Relaxed point defects in LuBiO4 (P2/c)

Each is one defect in a periodic cell, named by the atoms that it adds and removes. Nearby atoms may have rearranged, and its site needn't be the most stable one. Unless it was free, the lattice is the bulk crystal's, which may come from another functional.

As in place of one Lu atom (AsBi16Lu15O64, charge +2), loosely relaxed in r2SCAN:
96
Lattice="0 10.8295 0 -10.3644 5.4148 -0.2305 -0.6888 5.4148 10.7856" pbc="T T T"
O -6.733 8.341 -0.038
O -1.416 8.41 0.014
O -6.494 13.728 0.001
O -9.227 10.483 0.073
O -3.869 10.609 0.127
O -4.087 5.142 0.227
O -9.367 7.541 0.189
O -9.404 15.828 0.261
Bi -2.64 4.099 1.196
Lu -5.227 12.131 1.217
Bi -7.805 14.81 1.153
As -0.088 0.893 1.341
Lu -5.314 6.719 1.251
Lu -0.086 6.762 1.349
Bi -2.733 9.387 1.309
Bi -7.897 9.506 1.271
O -1.124 10.399 2.194
O -6.455 10.555 2.239
O -1.177 2.113 2.259
O -6.648 5.182 2.332
O -1.28 5.052 2.379
O -9.123 13.825 2.442
O -4.061 8.328 2.463
O -3.805 13.764 2.506
O -6.489 7.858 2.741
O -8.975 8.577 2.725
O -9.194 11.196 2.744
O -6.493 13.314 2.709
O -9.395 16.699 2.654
O -1.454 7.883 2.793
O -3.881 11.006 2.811
O -4.03 5.65 2.852
Bi -7.974 6.949 3.85
Lu -10.574 14.907 3.842
Lu -10.489 9.617 3.888
Bi -7.945 12.387 3.892
Bi -2.714 12.364 3.866
Lu -5.398 14.957 3.941
Bi -2.829 6.873 4.007
Lu -5.397 9.532 3.95
O -6.721 11.106 4.917
O -1.499 11.111 4.937
O -6.739 16.522 4.932
O -1.536 5.697 5.07
O -9.369 7.85 5.133
O -9.379 13.289 5.143
O -4.168 13.271 5.131
O -4.215 7.88 5.17
O -1.599 13.78 5.308
O -6.777 8.367 5.392
O -6.78 13.786 5.41
O -1.615 8.368 5.476
O -9.423 15.945 5.476
O -4.249 5.167 5.587
O -9.436 10.581 5.558
O -4.26 10.569 5.61
Lu -10.779 17.523 6.469
Lu -5.617 6.707 6.626
Bi -8.185 9.312 6.585
Lu -5.614 12.105 6.628
Bi -8.213 14.72 6.623
Bi -3.015 14.716 6.62
Bi -3.043 9.312 6.672
Lu -0.449 6.694 6.778
O -6.956 10.562 7.642
O -1.767 10.564 7.686
O -6.958 15.981 7.653
O -1.789 5.101 7.761
O -4.45 13.79 7.838
O -9.626 19.203 7.762
O -4.461 8.371 7.857
O -9.63 13.779 7.929
O -1.864 7.839 8.118
O -7.02 7.871 8.087
O -7.055 13.264 8.128
O -1.849 13.277 8.106
O -9.681 16.524 8.172
O -9.726 11.112 8.307
O -4.499 11.105 8.337
O -4.482 16.522 8.314
Lu -5.832 9.528 9.307
Lu -5.824 14.958 9.311
Bi -8.403 17.697 9.261
Bi -3.261 6.949 9.413
Lu -0.731 9.61 9.367
Bi -8.513 12.359 9.386
Bi -3.28 12.388 9.366
Lu -0.652 14.907 9.404
O -7.351 10.999 10.442
O -7.181 16.475 10.39
O -4.743 7.867 10.516
O -2.267 8.587 10.512
O -2.031 11.193 10.507
O -9.782 18.72 10.454
O -4.726 13.322 10.553
O -1.826 16.702 10.588

As in place of one Lu atom (AsBi16Lu15O64), loosely relaxed in r2SCAN:
96
Lattice="0 10.8295 0 -10.3644 5.4148 -0.2305 -0.6888 5.4148 10.7856" pbc="T T T"
O -6.38 8.328 0.022
O -6.451 13.728 0.016
O -1.269 8.349 0.138
O -9.121 10.616 0.114
O -9.309 5.11 0.248
O -3.918 5.135 0.203
O -3.978 10.55 0.21
Bi -7.84 9.346 1.101
As -10.436 6.267 1.179
Lu -5.251 6.687 1.216
Bi -2.691 9.353 1.242
Lu -5.272 12.101 1.24
Bi -7.827 14.746 1.172
Bi -2.679 3.912 1.326
Lu -0.091 6.744 1.356
O -6.628 5.162 2.264
O -1.245 10.512 2.265
O -6.623 10.559 2.253
O -9.238 13.793 2.348
O -1.421 5.177 2.354
O -4.059 8.338 2.421
O -4.147 13.77 2.425
O -9.069 8.484 2.529
O -6.515 7.832 2.726
O -6.652 13.289 2.715
O -1.535 2.53 2.821
O -1.473 7.924 2.839
O -9.401 11.166 2.839
O -9.355 16.556 2.788
O -4.119 5.653 2.909
O -4 11.038 2.863
Bi -8.029 6.965 3.831
Lu -10.618 9.528 3.812
Lu -10.604 14.907 3.846
Lu -5.423 9.528 3.902
Bi -8.042 12.267 3.877
Lu -5.475 14.949 3.932
Bi -2.847 6.856 3.978
Bi -2.87 12.325 4.018
O -6.728 11.099 4.928
O -1.584 11.077 5.019
O -9.41 13.31 5.04
O -6.846 16.51 4.957
O -1.609 5.654 5.091
O -9.426 7.88 5.083
O -4.222 7.906 5.141
O -4.283 13.33 5.128
O -6.806 8.372 5.389
O -6.822 13.777 5.415
O -1.618 8.342 5.517
O -9.445 10.582 5.5
O -1.666 13.758 5.533
O -9.523 15.977 5.494
O -4.313 5.181 5.586
O -4.268 10.597 5.591
Lu -10.774 12.136 6.52
Bi -8.199 14.833 6.544
Lu -5.612 6.73 6.619
Bi -8.208 9.348 6.574
Lu -5.616 12.143 6.616
Bi -3.018 9.36 6.658
Lu -0.451 12.139 6.736
Bi -3.027 14.843 6.681
O -6.965 10.586 7.65
O -6.913 15.996 7.645
O -9.555 13.769 7.715
O -9.605 19.184 7.743
O -1.705 5.141 7.755
O -4.412 8.373 7.841
O -1.791 10.582 7.764
O -4.4 13.779 7.808
O -6.994 7.889 8.098
O -6.935 13.309 8.114
O -1.783 7.871 8.176
O -1.8 13.303 8.231
O -9.635 16.497 8.168
O -9.676 11.105 8.269
O -4.511 11.102 8.309
O -4.396 16.513 8.284
Bi -8.35 12.328 9.242
Lu -10.965 14.941 9.209
Lu -5.788 9.518 9.328
Lu -5.748 14.938 9.297
Bi -8.378 17.687 9.267
Bi -3.177 6.938 9.409
Bi -3.177 12.243 9.359
Lu -0.63 14.92 9.423
O -7.13 16.457 10.337
O -7.241 11.008 10.387
O -1.847 11.14 10.434
O -9.668 13.399 10.427
O -9.728 18.773 10.433
O -4.674 7.832 10.52
O -4.545 13.292 10.517
O -1.986 16.461 10.494
O -2.122 8.453 10.72
